Relaxed structures: Zr2Ni2GeSb

In Zr2Ni2GeSb, every Ni atom was replaced by Fe or Co. Each began in the structure of Zr2Ni2GeSb, and the atoms and the lattice relaxed within its symmetry.

Zr2Ni2GeSb (I-42d), relaxed in PBEsol (VASP):
{"group": "I-42d", "cell": {"a": 5.957, "c": 11.866}, "sites": [["Ge", "4a", 0, 0, 0], ["Ni", "8d", 0.2443, 0.75, 0.125], ["Sb", "4b", 0, 0, 0.5], ["Zr", "8c", 0, 0, 0.245]]}

Zr2Fe2GeSb (I-42d), spin-polarized, relaxed in PBEsol (VASP):
{"group": "I-42d", "cell": {"a": 6.002, "c": 11.94}, "sites": [["Fe", "8d", 0.2437, 0.75, 0.125], ["Ge", "4a", 0, 0, 0], ["Sb", "4b", 0, 0, 0.5], ["Zr", "8c", 0, 0, 0.2448]]}

Zr2Co2GeSb (I-42d), relaxed in PBEsol (VASP):
{"group": "I-42d", "cell": {"a": 5.939, "c": 11.834}, "sites": [["Co", "8d", 0.2443, 0.75, 0.125], ["Ge", "4a", 0, 0, 0], ["Sb", "4b", 0, 0, 0.5], ["Zr", "8c", 0, 0, 0.2453]]}
